Relaxed structures from a DFT study of an adlayer of EtCp on Ni/Si-terminated NiSi(010) (axes b < a < c)

They can include metastable forms and reference structures, such as a clean host or a free molecule. Learned potentials proposed many of the starting structures, and made any amorphous part.

A slab (C21H27Ni40Si40), relaxed in rev-vdW-DF2 with the first 32 atoms held:
128
Lattice="11.2008 0 0 -5.6004 10.3126 0 0 0 27.5" pbc="T T F"
Ni 1.742 0.04 6
Ni 7.342 0.04 6
Si -0.473 0.931 6
Si 5.128 0.931 6
Ni 1.058 2.618 6
Ni 6.659 2.618 6
Si 3.273 3.509 6
Si 8.873 3.509 6
Ni 1.742 5.196 6
Ni 7.343 5.196 6
Si -0.473 6.087 6
Si 5.128 6.087 6
Ni 1.058 7.774 6
Ni 6.659 7.774 6
Si -2.328 8.666 6
Si 3.273 8.666 6
Si 2.328 1.647 7.682
Si 7.928 1.647 7.682
Ni -1.058 2.538 7.682
Ni 4.542 2.538 7.682
Si 0.473 4.225 7.682
Si 6.073 4.225 7.682
Ni -1.742 5.117 7.682
Ni 3.858 5.117 7.682
Si -3.273 6.803 7.682
Si 2.328 6.803 7.682
Ni -1.058 7.695 7.682
Ni 4.542 7.695 7.682
Si 0.473 9.382 7.682
Si 6.073 9.382 7.682
Ni -1.742 10.273 7.682
Ni 3.858 10.273 7.682
Ni 7.388 0.032 9.323
Si 5.213 0.943 9.281
Si -0.454 0.952 9.324
Si 3.219 3.553 9.289
Si 5.135 6.112 9.345
Si -2.368 8.611 9.308
Ni 1.724 0.022 9.363
Ni 1.025 2.664 9.371
Ni 6.691 2.658 9.389
Si 8.878 3.496 9.367
Ni 1.72 5.233 9.38
Ni 7.347 5.208 9.37
Si -0.475 6.088 9.351
Ni 1.085 7.794 9.401
Ni 6.652 7.773 9.417
Si 3.312 8.636 9.387
Ni -1.733 10.246 10.808
Si 2.421 1.666 10.891
Ni 4.528 2.585 10.861
Ni -1.748 5.071 11.037
Ni 3.876 5.113 10.989
Ni -1.051 7.689 10.986
Si 0.443 9.47 11.029
Ni 3.907 10.275 10.979
Si 7.905 1.529 11.057
Ni -1.086 2.526 11.077
Si 0.406 4.28 11.094
Si 6.076 4.322 11.092
Si -3.225 6.758 11.072
Si 2.38 6.779 11.059
Si 6.075 9.355 11.101
Ni 4.534 7.69 11.193
Ni 1.895 0.115 12.45
Ni 6.496 2.597 12.386
Ni 1.184 2.658 12.405
Ni 1.115 7.895 12.45
Si -0.274 0.947 12.596
Si 4.871 0.967 12.576
Si 3.299 3.483 12.622
Si -0.393 6.189 12.631
Si -2.316 8.658 12.608
Ni 1.735 5.281 12.688
Si 5.156 6.04 12.725
Ni 6.705 7.75 12.661
Si 3.183 8.914 12.707
Ni 7.014 0.165 12.834
Si 8.681 3.193 12.783
Ni 7.426 5.169 12.812
C 9.995 0.757 14.249
C 4.219 5.476 14.316
C -1.38 6.393 14.291
C -2.085 7.78 14.313
C 8.983 1.948 14.36
C 4.043 3.95 14.433
C 2.768 5.93 14.375
C 3.596 9.742 14.436
C -2.492 5.394 14.522
C -3.574 7.505 14.533
C 7.672 1.259 14.624
H 2.563 6.984 14.568
H 4.933 3.36 14.689
C 7.484 6.063 14.72
C 2.187 10.192 14.794
H -0.453 0.841 15.05
H 2.336 1.721 15.043
H 6.822 1.827 15.009
H -2.278 4.462 15.044
C 2.053 4.919 15.113
H -0.644 6.325 15.114
H -1.659 8.448 15.076
H 0.93 8.454 15.072
H -4.206 9.48 15.09
H 9.251 2.573 15.233
C 2.822 3.767 15.239
H 4.733 5.857 15.228
H 4.031 9.091 15.212
H 6.644 5.628 15.263
H 5.776 8.229 15.355
C -4.347 8.441 15.439
H 5.034 0.161 15.478
H 1.06 5.053 15.545
C 1.285 9.33 15.649
C 2.435 2.471 15.863
H 0.294 2.819 16.058
C 0.093 10.063 16.261
H 3.275 2.102 16.48
H 1.915 8.913 16.461
C 1.148 2.513 16.683
H 6.025 0.585 16.898
C -3.923 8.32 16.913
H -0.5 9.381 16.888
H -2.855 8.55 17.04
H 0.919 1.523 17.104
H 7.102 7.304 17.297
H 1.228 3.227 17.517
H -4.497 9.024 17.536

A slab (C21H27Ni40Si40), relaxed in rev-vdW-DF2 with the first 32 atoms held:
128
Lattice="11.2008 0 0 -5.6004 10.3126 0 0 0 27.5" pbc="T T F"
Ni 1.742 0.04 6
Ni 7.342 0.04 6
Si -0.473 0.931 6
Si 5.128 0.931 6
Ni 1.058 2.618 6
Ni 6.659 2.618 6
Si 3.273 3.509 6
Si 8.873 3.509 6
Ni 1.742 5.196 6
Ni 7.343 5.196 6
Si -0.473 6.087 6
Si 5.128 6.087 6
Ni 1.058 7.774 6
Ni 6.659 7.774 6
Si -2.328 8.666 6
Si 3.273 8.666 6
Si 2.328 1.647 7.682
Si 7.928 1.647 7.682
Ni -1.058 2.538 7.682
Ni 4.542 2.538 7.682
Si 0.473 4.225 7.682
Si 6.073 4.225 7.682
Ni -1.742 5.117 7.682
Ni 3.858 5.117 7.682
Si -3.273 6.803 7.682
Si 2.328 6.803 7.682
Ni -1.058 7.695 7.682
Ni 4.542 7.695 7.682
Si 0.473 9.382 7.682
Si 6.073 9.382 7.682
Ni -1.742 10.273 7.682
Ni 3.858 10.273 7.682
Ni 7.388 0.031 9.321
Si 5.211 0.944 9.283
Si -0.456 0.953 9.327
Si 3.221 3.552 9.29
Si 5.136 6.11 9.344
Si -2.369 8.611 9.308
Ni 1.722 0.023 9.364
Ni 1.025 2.664 9.373
Ni 6.69 2.659 9.387
Si 8.881 3.496 9.369
Ni 1.721 5.231 9.38
Ni 7.348 5.208 9.371
Si -0.474 6.087 9.35
Ni 1.086 7.792 9.398
Ni 6.652 7.773 9.417
Si 3.313 8.637 9.387
Ni -1.736 10.246 10.811
Si 2.419 1.665 10.893
Ni 4.529 2.583 10.865
Si 7.911 1.541 11.048
Ni -1.746 5.074 11.036
Ni 3.878 5.111 10.99
Ni -1.053 7.687 10.985
Si 0.44 9.464 11.019
Ni 3.905 10.275 10.983
Ni -1.086 2.528 11.086
Si 0.408 4.28 11.095
Si 6.079 4.321 11.093
Si -3.226 6.758 11.075
Si 2.383 6.776 11.056
Si 6.073 9.354 11.103
Ni 4.539 7.684 11.19
Ni 6.499 2.596 12.386
Ni 1.18 2.655 12.407
Ni 1.119 7.893 12.445
Ni 1.889 0.114 12.451
Si -0.28 0.945 12.607
Si 4.882 0.96 12.577
Si 3.295 3.481 12.62
Si -0.392 6.191 12.63
Si -2.315 8.662 12.609
Ni 1.736 5.282 12.69
Si 5.161 6.037 12.726
Ni 6.707 7.751 12.666
Si 3.192 8.903 12.702
Ni 7.035 0.16 12.798
Si 8.681 3.187 12.797
Ni 7.431 5.168 12.817
C 9.986 0.747 14.261
C 4.223 5.47 14.316
C -1.374 6.401 14.293
C -2.077 7.79 14.316
C 8.97 1.935 14.375
C 4.038 3.945 14.433
C 2.774 5.931 14.374
C 3.593 9.725 14.435
C -2.485 5.402 14.525
C -3.567 7.515 14.539
C 7.66 1.238 14.615
H 2.578 6.986 14.566
H 4.924 3.35 14.689
C 7.491 6.072 14.723
C 2.172 10.168 14.755
H 2.307 1.729 15.028
H 6.794 1.788 14.996
H -2.271 4.47 15.049
H 1.019 8.358 14.998
H 10.738 0.829 15.063
C 2.052 4.925 15.111
H -0.636 6.333 15.114
H -1.646 8.46 15.077
H -4.217 9.486 15.091
C 2.815 3.768 15.236
H 4.737 5.847 15.229
H 4.028 9.079 15.213
H 9.229 2.557 15.255
H 6.65 5.638 15.267
H 5.787 8.219 15.385
C -4.337 8.448 15.45
H 1.06 5.064 15.543
C 1.198 9.314 15.528
H 0.223 9.83 15.551
C 2.417 2.472 15.853
H 0.28 2.838 16.051
H 3.255 2.09 16.466
C 1.131 2.522 16.674
C -3.887 8.347 16.917
H 2.618 8.454 16.96
H -2.822 8.603 17.026
C 1.676 9.025 16.959
H 0.893 1.532 17.09
H 7.17 7.329 17.31
H 1.218 3.23 17.512
H 0.927 8.432 17.505
H -4.466 9.04 17.546
H 1.847 9.96 17.513

A slab (C21H27Ni40Si40), relaxed in rev-vdW-DF2 with the first 32 atoms held:
128
Lattice="11.2008 0 0 -5.6004 10.3126 0 0 0 27.5" pbc="T T F"
Ni 1.742 0.04 6
Ni 7.342 0.04 6
Si -0.473 0.931 6
Si 5.128 0.931 6
Ni 1.058 2.618 6
Ni 6.659 2.618 6
Si 3.273 3.509 6
Si 8.873 3.509 6
Ni 1.742 5.196 6
Ni 7.343 5.196 6
Si -0.473 6.087 6
Si 5.128 6.087 6
Ni 1.058 7.774 6
Ni 6.659 7.774 6
Si -2.328 8.666 6
Si 3.273 8.666 6
Si 2.328 1.647 7.682
Si 7.928 1.647 7.682
Ni -1.058 2.538 7.682
Ni 4.542 2.538 7.682
Si 0.473 4.225 7.682
Si 6.073 4.225 7.682
Ni -1.742 5.117 7.682
Ni 3.858 5.117 7.682
Si -3.273 6.803 7.682
Si 2.328 6.803 7.682
Ni -1.058 7.695 7.682
Ni 4.542 7.695 7.682
Si 0.473 9.382 7.682
Si 6.073 9.382 7.682
Ni -1.742 10.273 7.682
Ni 3.858 10.273 7.682
Ni 7.389 0.032 9.324
Si 5.216 0.941 9.278
Si -0.453 0.953 9.323
Si 3.22 3.556 9.289
Si 5.129 6.11 9.349
Si -2.369 8.611 9.307
Ni 1.723 0.022 9.363
Ni 1.025 2.666 9.371
Ni 6.693 2.658 9.388
Si 8.878 3.497 9.367
Ni 1.721 5.234 9.375
Ni 7.344 5.208 9.372
Si -0.474 6.088 9.352
Ni 1.085 7.794 9.402
Ni 6.65 7.771 9.417
Si 3.313 8.635 9.388
Ni -1.73 10.247 10.809
Si 2.423 1.665 10.885
Ni 4.534 2.58 10.852
Ni -1.749 5.073 11.038
Ni 3.871 5.112 11.002
Ni -1.051 7.692 10.985
Si 0.445 9.473 11.032
Ni 3.909 10.276 10.977
Si 7.904 1.529 11.059
Ni -1.085 2.53 11.078
Si 0.408 4.286 11.092
Si 6.076 4.321 11.093
Si -3.228 6.758 11.075
Si 2.375 6.775 11.062
Si 6.074 9.352 11.101
Ni 4.532 7.686 11.197
Ni 1.894 0.117 12.445
Ni 6.494 2.596 12.389
Ni 1.187 2.66 12.397
Ni 1.117 7.898 12.452
Si -0.272 0.95 12.593
Si 4.868 0.968 12.585
Si 3.304 3.471 12.609
Si -0.397 6.196 12.629
Si -2.321 8.659 12.604
Ni 1.727 5.277 12.707
Si 5.156 6.035 12.736
Ni 6.701 7.749 12.664
Si 3.188 8.92 12.706
Ni 7.016 0.166 12.84
Si 8.679 3.192 12.785
Ni 7.425 5.168 12.817
C 10.004 0.765 14.251
C 4.209 5.473 14.33
C -1.383 6.4 14.291
C -2.09 7.786 14.311
C 8.986 1.951 14.363
C 4.01 3.949 14.437
C 2.769 5.957 14.37
C 3.611 9.745 14.435
C -2.492 5.399 14.524
C -3.578 7.509 14.536
C 7.678 1.254 14.632
H 2.574 7.011 14.564
H 4.879 3.343 14.72
C 7.484 6.066 14.724
C 2.202 10.187 14.797
H 6.826 1.817 15.02
H -2.276 4.467 15.045
C 1.995 4.939 15.024
H -0.441 0.854 15.051
H 2.463 1.663 15.079
H -0.649 6.338 15.115
H 0.947 8.445 15.057
H -1.662 8.457 15.071
H -4.213 9.482 15.099
H 9.255 2.578 15.234
C 2.741 3.767 15.161
H 4.724 5.845 15.244
H 4.051 9.094 15.208
H 6.645 5.631 15.27
H 0.991 5.068 15.433
H 5.778 8.225 15.376
C -4.346 8.442 15.449
H 5.06 0.145 15.511
C 1.309 9.31 15.646
C 2.299 2.494 15.796
H 1.213 2.534 15.99
C 0.125 10.031 16.281
H 1.947 8.878 16.444
H 6.064 0.54 16.931
H 4.14 2.167 16.929
C -3.908 8.324 16.919
H -0.467 9.341 16.9
H -2.839 8.557 17.037
C 3.055 2.192 17.101
H 7.126 7.307 17.305
H 2.754 1.214 17.506
H -4.478 9.025 17.547
H 2.85 2.961 17.861

A slab (C21H27Ni40Si40), relaxed in rev-vdW-DF2 with the first 32 atoms held:
128
Lattice="11.2008 0 0 -5.6004 10.3126 0 0 0 27.5" pbc="T T F"
Ni 1.742 0.04 6
Ni 7.342 0.04 6
Si -0.473 0.931 6
Si 5.128 0.931 6
Ni 1.058 2.618 6
Ni 6.659 2.618 6
Si 3.273 3.509 6
Si 8.873 3.509 6
Ni 1.742 5.196 6
Ni 7.343 5.196 6
Si -0.473 6.087 6
Si 5.128 6.087 6
Ni 1.058 7.774 6
Ni 6.659 7.774 6
Si -2.328 8.666 6
Si 3.273 8.666 6
Si 2.328 1.647 7.682
Si 7.928 1.647 7.682
Ni -1.058 2.538 7.682
Ni 4.542 2.538 7.682
Si 0.473 4.225 7.682
Si 6.073 4.225 7.682
Ni -1.742 5.117 7.682
Ni 3.858 5.117 7.682
Si -3.273 6.803 7.682
Si 2.328 6.803 7.682
Ni -1.058 7.695 7.682
Ni 4.542 7.695 7.682
Si 0.473 9.382 7.682
Si 6.073 9.382 7.682
Ni -1.742 10.273 7.682
Ni 3.858 10.273 7.682
Ni 7.389 0.031 9.324
Si 5.216 0.941 9.278
Si -0.453 0.953 9.323
Si 3.22 3.556 9.288
Si 5.129 6.11 9.349
Si -2.369 8.61 9.307
Ni 1.723 0.021 9.363
Ni 1.025 2.666 9.371
Ni 6.693 2.657 9.388
Si 8.878 3.497 9.367
Ni 1.721 5.234 9.375
Ni 7.344 5.208 9.372
Si -0.475 6.088 9.352
Ni 1.085 7.794 9.402
Ni 6.65 7.77 9.417
Si 3.313 8.634 9.388
Ni -1.731 10.246 10.809
Si 2.423 1.664 10.885
Ni 4.534 2.58 10.852
Ni -1.749 5.073 11.038
Ni 3.871 5.111 11.002
Ni -1.052 7.692 10.985
Si 0.445 9.473 11.032
Ni 3.909 10.276 10.977
Si 7.904 1.529 11.059
Ni -1.086 2.529 11.078
Si 0.408 4.286 11.092
Si 6.076 4.32 11.093
Si -3.228 6.757 11.075
Si 2.375 6.774 11.061
Si 6.073 9.351 11.101
Ni 4.532 7.685 11.196
Ni 1.893 0.116 12.444
Ni 6.494 2.596 12.388
Ni 1.186 2.659 12.396
Ni 1.117 7.898 12.451
Si -0.272 0.949 12.593
Si 4.868 0.968 12.585
Si 3.303 3.47 12.608
Si -0.398 6.196 12.629
Si -2.322 8.659 12.605
Ni 1.727 5.276 12.707
Si 5.156 6.034 12.736
Ni 6.7 7.747 12.664
Si 3.188 8.919 12.705
Ni 7.016 0.166 12.84
Si 8.679 3.191 12.785
Ni 7.425 5.166 12.816
C 10.004 0.763 14.251
C 4.209 5.471 14.33
C -1.384 6.399 14.291
C -2.092 7.784 14.311
C 8.985 1.949 14.363
C 4.007 3.947 14.437
C 2.769 5.957 14.369
C 3.612 9.744 14.434
C -2.492 5.397 14.523
C -3.58 7.506 14.536
C 7.678 1.252 14.632
H 2.576 7.011 14.564
H 4.875 3.34 14.721
C 7.483 6.062 14.724
C 2.202 10.184 14.796
H 6.826 1.814 15.02
H -2.274 4.465 15.044
C 1.993 4.941 15.022
H -0.441 0.853 15.051
H 2.443 1.665 15.066
H -0.65 6.338 15.116
H 0.949 8.441 15.053
H -1.666 8.455 15.072
H -4.219 9.477 15.101
H 9.255 2.576 15.235
C 2.737 3.767 15.159
H 4.724 5.842 15.244
H 4.051 9.092 15.207
H 6.645 5.625 15.269
H 0.989 5.071 15.431
H 5.774 8.216 15.375
C -4.35 8.436 15.449
H 5.06 0.138 15.508
C 1.31 9.306 15.644
C 2.289 2.494 15.789
H 1.205 2.54 15.989
C 0.124 10.025 16.278
H 1.948 8.874 16.442
H 6.062 0.533 16.93
H 4.133 2.145 16.91
C -3.913 8.315 16.92
H -0.467 9.332 16.897
H -2.845 8.55 17.039
C 3.049 2.177 17.088
H 7.121 7.297 17.303
H 2.743 1.198 17.488
H -4.486 9.014 17.549
H 2.854 2.941 17.855

A slab (C28H36Ni40Si40), relaxed in rev-vdW-DF2 with the first 32 atoms held:
144
Lattice="11.2008 0 0 -5.6004 10.3126 0 0 0 27.5" pbc="T T F"
Ni 1.742 0.04 6
Ni 7.342 0.04 6
Si -0.473 0.931 6
Si 5.128 0.931 6
Ni 1.058 2.618 6
Ni 6.659 2.618 6
Si 3.273 3.509 6
Si 8.873 3.509 6
Ni 1.742 5.196 6
Ni 7.343 5.196 6
Si -0.473 6.087 6
Si 5.128 6.087 6
Ni 1.058 7.774 6
Ni 6.659 7.774 6
Si -2.328 8.666 6
Si 3.273 8.666 6
Si 2.328 1.647 7.682
Si 7.928 1.647 7.682
Ni -1.058 2.538 7.682
Ni 4.542 2.538 7.682
Si 0.473 4.225 7.682
Si 6.073 4.225 7.682
Ni -1.742 5.117 7.682
Ni 3.858 5.117 7.682
Si -3.273 6.803 7.682
Si 2.328 6.803 7.682
Ni -1.058 7.695 7.682
Ni 4.542 7.695 7.682
Si 0.473 9.382 7.682
Si 6.073 9.382 7.682
Ni -1.742 10.273 7.682
Ni 3.858 10.273 7.682
Si -0.438 0.963 9.312
Si 5.164 0.953 9.314
Si 3.266 3.484 9.342
Si 8.856 3.478 9.341
Si -0.434 6.109 9.313
Si 5.17 6.099 9.309
Si -2.342 8.648 9.336
Si 3.25 8.646 9.329
Ni 1.741 0.053 9.382
Ni 7.337 0.05 9.38
Ni 1.067 2.647 9.373
Ni 6.665 2.638 9.379
Ni 1.744 5.201 9.383
Ni 7.341 5.197 9.388
Ni 1.062 7.803 9.373
Ni 6.668 7.797 9.369
Ni -1.734 5.091 10.905
Ni 3.866 5.093 10.911
Ni -1.731 10.259 10.911
Ni 3.851 10.268 10.898
Si 2.394 1.648 11.02
Si 7.972 1.637 11.05
Si -3.199 6.794 11.016
Si 2.396 6.798 11.017
Ni -1.06 7.699 11.036
Ni 4.532 7.677 11.008
Si 5.99 9.419 11.035
Ni -1.081 2.538 11.051
Ni 4.535 2.519 11.061
Si 6.017 4.234 11.067
Si 0.416 4.251 11.059
Si 0.433 9.417 11.083
Ni 6.688 7.813 12.437
Ni 1.709 0.139 12.548
Ni 1.114 2.664 12.486
Ni 6.714 2.656 12.523
Ni 1.136 7.818 12.492
Ni 7.351 0.114 12.64
Si 5.183 0.927 12.635
Si -0.464 0.961 12.621
Ni 1.75 5.285 12.576
Ni 7.348 5.273 12.566
Si -0.414 6.111 12.589
Si 5.173 6.092 12.604
Si -2.385 8.736 12.639
Si 3.277 3.593 12.691
Si 8.865 3.572 12.714
Si 3.297 8.751 12.654
C 4.185 0.389 14.182
C 9.859 0.385 14.232
C -1.352 5.592 14.17
C 4.235 5.603 14.207
C 2.689 0.757 14.253
C -2.866 5.874 14.282
C 2.73 5.922 14.302
H 2.444 1.814 14.399
C -1.398 4.066 14.426
H -3.169 6.918 14.398
H 2.446 6.97 14.437
H 5.3 8.692 14.384
C -1.551 9.174 14.403
C 4.301 9.155 14.353
C 8.346 0.588 14.469
C 4.161 4.077 14.454
H -0.426 3.566 14.564
H 5.119 3.56 14.624
H -0.626 8.601 14.561
H 8.005 1.612 14.655
H -0.829 6.064 15.039
H 4.7 0.824 15.069
H 10.419 0.813 15.099
H 4.761 6.069 15.076
C 2.235 5.009 15.322
C -3.451 10.167 15.261
C 7.914 4.993 15.372
C 3.12 3.974 15.514
C 3.377 8.909 15.472
C -2.604 9.104 15.461
C 2.424 9.895 15.501
C 8.836 3.995 15.562
H 1.222 0.036 15.806
H 0.354 9.555 15.802
H 1.303 5.162 15.87
H 7.029 5.17 15.984
H 3.376 8.017 16.101
H 3.535 2.015 16.288
H -2.205 7.173 16.319
H 6.462 7.54 16.428
C 1.226 9.841 16.403
H 6.377 1.669 16.485
H 8.783 2.072 16.555
H 1.03 2.394 16.556
C 3.123 2.976 16.631
C -2.65 8.138 16.604
C 9.013 3.13 16.77
H -1.11 3.134 17.014
H 1.378 9.015 17.12
C 6.479 0.807 17.165
C -4.044 7.92 17.194
C 1.766 2.752 17.293
H 3.848 3.334 17.391
H -1.979 8.534 17.395
H -4.469 8.855 17.588
H 5.522 0.689 17.697
H 1.373 3.679 17.736
H 7.141 3.601 17.806
H 7.249 1.052 17.909
C 8.226 3.611 17.989
H 7.189 7.193 18.018
H 1.837 2.001 18.093
H 8.511 4.641 18.251
H 8.423 2.97 18.86

A slab (C28H36Ni40Si40), relaxed in rev-vdW-DF2 with the first 32 atoms held:
144
Lattice="11.2008 0 0 -5.6004 10.3126 0 0 0 27.5" pbc="T T F"
Ni 1.742 0.04 6
Ni 7.342 0.04 6
Si -0.473 0.931 6
Si 5.128 0.931 6
Ni 1.058 2.618 6
Ni 6.659 2.618 6
Si 3.273 3.509 6
Si 8.873 3.509 6
Ni 1.742 5.196 6
Ni 7.343 5.196 6
Si -0.473 6.087 6
Si 5.128 6.087 6
Ni 1.058 7.774 6
Ni 6.659 7.774 6
Si -2.328 8.666 6
Si 3.273 8.666 6
Si 2.328 1.647 7.682
Si 7.928 1.647 7.682
Ni -1.058 2.538 7.682
Ni 4.542 2.538 7.682
Si 0.473 4.225 7.682
Si 6.073 4.225 7.682
Ni -1.742 5.117 7.682
Ni 3.858 5.117 7.682
Si -3.273 6.803 7.682
Si 2.328 6.803 7.682
Ni -1.058 7.695 7.682
Ni 4.542 7.695 7.682
Si 0.473 9.382 7.682
Si 6.073 9.382 7.682
Ni -1.742 10.273 7.682
Ni 3.858 10.273 7.682
Si -0.433 0.961 9.308
Si 5.163 0.952 9.316
Si 3.263 3.489 9.338
Si 8.857 3.482 9.341
Si -0.44 6.111 9.318
Si 5.171 6.1 9.306
Si -2.336 8.645 9.344
Si 3.246 8.641 9.326
Ni 1.744 0.05 9.386
Ni 7.334 0.048 9.381
Ni 1.066 2.649 9.369
Ni 6.665 2.64 9.378
Ni 1.74 5.204 9.385
Ni 7.345 5.2 9.386
Ni 1.059 7.802 9.377
Ni 6.67 7.796 9.367
Ni -1.735 5.094 10.916
Ni 3.866 5.099 10.906
Ni -1.73 10.259 10.916
Ni 3.849 10.261 10.885
Si 7.975 1.634 11.045
Si 2.401 1.656 11.01
Ni -1.077 2.535 11.043
Si -3.201 6.796 11.021
Si 2.389 6.798 11.024
Ni 4.531 7.675 11.006
Si 5.991 9.405 11.031
Ni 4.537 2.53 11.051
Si 6.02 4.244 11.064
Si 0.414 4.253 11.063
Ni -1.063 7.693 11.057
Si 0.426 9.417 11.085
Ni 1.722 0.13 12.521
Ni 1.116 2.659 12.478
Ni 6.714 2.661 12.51
Ni 1.12 7.815 12.494
Ni 6.703 7.818 12.456
Ni 7.34 0.121 12.638
Si -0.448 0.946 12.595
Si 5.17 0.948 12.636
Ni 1.744 5.285 12.582
Ni 7.349 5.277 12.575
Si -0.423 6.102 12.618
Si 5.176 6.097 12.602
Si 3.274 8.745 12.641
Si 3.275 3.599 12.683
Si 8.866 3.567 12.702
Si -2.354 8.745 12.676
C 9.873 0.369 14.196
C 4.152 0.461 14.19
C 2.649 0.793 14.233
C -1.36 5.57 14.202
C 4.237 5.593 14.2
C -2.871 5.867 14.302
C 2.73 5.909 14.311
C 4.272 9.139 14.331
C 8.368 0.609 14.425
H 2.382 1.847 14.37
C -1.417 4.041 14.438
C 4.165 4.063 14.439
H -3.167 6.911 14.426
H 2.448 6.957 14.448
H 5.259 8.652 14.375
C -1.536 9.25 14.456
H 8.045 1.639 14.605
H -0.452 3.531 14.584
H 5.128 3.551 14.586
H -0.591 8.727 14.661
H 10.441 0.786 15.064
H 4.633 0.949 15.069
H -0.838 6.03 15.077
H 4.765 6.051 15.072
C -3.486 10.204 15.246
C 7.867 4.954 15.343
C 2.268 5.005 15.357
C 8.769 3.935 15.525
C 3.149 3.967 15.53
C 3.341 8.927 15.457
C -2.62 9.163 15.478
C 2.431 9.95 15.483
H 1.17 0.057 15.765
H 5.996 0.076 15.932
H 6.953 5.094 15.925
H 1.362 5.166 15.949
H 3.338 8.044 16.096
H -2.202 7.234 16.328
H 6.447 7.508 16.29
H 3.133 1.963 16.354
H 9.113 1.99 16.394
C 1.313 10.103 16.467
C -2.701 8.176 16.602
C 3.18 3.014 16.682
C 8.85 3.014 16.699
H 0.77 8.002 16.706
H 5.354 2.989 16.928
H 7.14 0.654 17.121
C -4.119 7.896 17.102
H 7.87 2.967 17.203
H -0.294 3.546 17.219
H 2.289 3.185 17.311
C 1.043 8.871 17.328
H -2.098 8.579 17.44
C 4.453 3.191 17.528
H -4.601 8.806 17.49
C -1.284 3.502 17.699
H 4.531 4.217 17.918
H 7.092 7.152 17.913
H 1.926 8.592 17.922
H 0.216 9.058 18.029
H -1.524 4.51 18.071
H 4.455 2.494 18.38
H -1.214 2.819 18.558

A slab (C28H36Ni40Si40), relaxed in rev-vdW-DF2 with the first 32 atoms held:
144
Lattice="11.2008 0 0 -5.6004 10.3126 0 0 0 27.5" pbc="T T F"
Ni 1.742 0.04 6
Ni 7.342 0.04 6
Si -0.473 0.931 6
Si 5.128 0.931 6
Ni 1.058 2.618 6
Ni 6.659 2.618 6
Si 3.273 3.509 6
Si 8.873 3.509 6
Ni 1.742 5.196 6
Ni 7.343 5.196 6
Si -0.473 6.087 6
Si 5.128 6.087 6
Ni 1.058 7.774 6
Ni 6.659 7.774 6
Si -2.328 8.666 6
Si 3.273 8.666 6
Si 2.328 1.647 7.682
Si 7.928 1.647 7.682
Ni -1.058 2.538 7.682
Ni 4.542 2.538 7.682
Si 0.473 4.225 7.682
Si 6.073 4.225 7.682
Ni -1.742 5.117 7.682
Ni 3.858 5.117 7.682
Si -3.273 6.803 7.682
Si 2.328 6.803 7.682
Ni -1.058 7.695 7.682
Ni 4.542 7.695 7.682
Si 0.473 9.382 7.682
Si 6.073 9.382 7.682
Ni -1.742 10.273 7.682
Ni 3.858 10.273 7.682
Si -0.437 0.963 9.312
Si 5.167 0.963 9.309
Si 3.262 3.477 9.345
Si 8.858 3.478 9.339
Si -0.426 6.097 9.306
Si 5.166 6.099 9.314
Si -2.358 8.649 9.321
Si 3.254 8.648 9.331
Ni 1.734 0.056 9.379
Ni 7.339 0.054 9.38
Ni 1.068 2.643 9.379
Ni 6.666 2.643 9.378
Ni 1.747 5.197 9.384
Ni 7.341 5.197 9.386
Ni 1.068 7.801 9.367
Ni 6.663 7.8 9.372
Ni -1.733 5.088 10.901
Ni 3.867 5.083 10.916
Ni -1.743 10.268 10.884
Ni 3.859 10.271 10.897
Si 7.977 1.641 11.047
Si -3.198 6.79 11.016
Si 2.407 6.794 11.014
Ni -1.058 7.689 10.986
Ni 4.541 7.686 11.011
Si 2.372 1.635 11.053
Ni -1.078 2.539 11.051
Ni 4.52 2.529 11.062
Si 0.423 4.243 11.065
Si 6.019 4.236 11.07
Si 0.413 9.423 11.06
Si 6.007 9.432 11.066
Ni 6.701 7.81 12.449
Ni 1.109 2.665 12.518
Ni 6.715 2.658 12.521
Ni 1.126 7.819 12.461
Ni 1.706 0.128 12.629
Ni 7.325 0.116 12.61
Si 5.154 0.944 12.62
Si -0.471 0.971 12.635
Ni 1.755 5.285 12.577
Ni 7.352 5.275 12.574
Si -0.415 6.111 12.572
Si 5.179 6.095 12.6
Si -2.367 8.744 12.595
Si 3.278 8.756 12.639
Si 3.264 3.573 12.725
Si 8.871 3.58 12.718
C 4.232 0.336 14.184
C 9.788 0.409 14.213
C -1.345 5.615 14.168
C 4.246 5.602 14.199
C -2.858 5.892 14.298
C 2.738 5.912 14.302
H -0.394 8.6 14.278
C -1.375 9.103 14.275
C 4.26 9.181 14.343
C 2.726 0.57 14.429
C 8.271 0.588 14.446
C -1.383 4.088 14.427
H -3.168 6.934 14.412
H 2.451 6.96 14.425
H 5.266 8.733 14.373
C 4.178 4.076 14.459
H 2.405 1.597 14.633
H 7.923 1.608 14.643
H -0.409 3.592 14.561
H 5.14 3.564 14.619
H -0.818 6.091 15.032
H 4.794 0.732 15.06
H 10.318 0.864 15.081
H 4.773 6.072 15.066
C 2.273 5.022 15.36
C 7.938 5.015 15.394
C -2.287 8.864 15.41
C 3.338 8.921 15.458
C -3.197 9.886 15.473
C 2.371 9.892 15.489
C 3.168 3.997 15.553
C 8.859 4.011 15.568
H 1.362 5.193 15.936
H 0.313 9.496 15.882
H 0.414 0.118 16.023
H 7.059 5.194 16.017
H -2.278 7.972 16.035
H 3.359 8.037 16.097
H 3.403 2.025 16.381
C 1.203 9.832 16.431
H 6.33 1.657 16.474
H 8.763 2.073 16.52
H 6.25 7.925 16.476
C -4.288 10.004 16.492
C 3.248 3.063 16.718
C 9.036 3.117 16.753
H -1.081 3.077 16.972
H 1.621 0.439 17.245
C 6.455 0.812 17.169
H 1.125 2.861 17.163
C -4.651 8.699 17.201
H 1.409 9.035 17.167
H 4.178 3.313 17.267
H 5.509 0.694 17.72
C 2.06 3.14 17.673
H 7.202 3.607 17.842
H -3.803 8.303 17.781
H 7.236 1.081 17.892
H 5.711 8.855 17.895
C 8.291 3.593 18
H 1.935 4.157 18.073
H 8.603 4.613 18.272
H 2.196 2.459 18.526
H 8.494 2.933 18.855
